Crystal record: Rb3Lu2P3 (R-3m)

Rb3Lu2P3 was derived from Rb3Y2P3 (R-3m; itself a randomly generated crystal) by replacing Y by Lu.

Structure relaxed by PBEsol in the program VASP. Relaxed separately: the machine-learned potential PET-OMAD-S.

Computing times, on virtual CPUs of a shared server
Method | k-points | One run
PBEsol (VASP) | 5×5×5 | 2.5 min on 1 CPU
PET-OMAD-S | n/a | under 1 s on 1 CPU
One run is the wall time to compute the 8-atom cell from scratch, at fixed geometry with those k-points, plus any analysis of its bands, orbitals and charges, which differs between methods.

A machine-learned potential finds that this structure, once disturbed, distorts and gains at least 276 meV per atom. The density of states is a broadened average over interpolated bands, and can be 20% or more from the value at the Fermi level itself. The formation energy's elemental references include orthorhombic P.

The crystal is trigonal (R-3m). Its primitive cell in POSCAR format:
Rb3Lu2P3
1.0
4.3134 2.4903 4.9319
-4.3134 2.4903 4.9319
0 -4.9806 4.9319
P Rb Lu
3 3 2
Direct
0 0.5 0
0.5 0 0
0 0 0.5
0.5 0.5 0
0 0.5 0.5
0.5 0 0.5
0.1227 0.1227 0.1227
0.8773 0.8773 0.8773

Formation energy (eV/atom): PBEsol gives −0.414, PET-OMAD-S gives −0.399
Volume per atom (Å³): PBEsol gives 39.73, PET-OMAD-S gives 38.79
Bulk modulus (GPa): PET-OMAD-S gives 25
Density of states at E_F (states/eV per atom): PBEsol gives 0.44

It has no band gap in PBEsol, and the states at the Fermi level are mainly Lu d and P p. Local-orbital revPBE in the program SIESTA disagrees on the formation energy, giving −0.539 eV/atom.

At 0 K, PET-OMAD-S finds it unstable, with imaginary vibration at the zone centre (down to 41i cm⁻¹).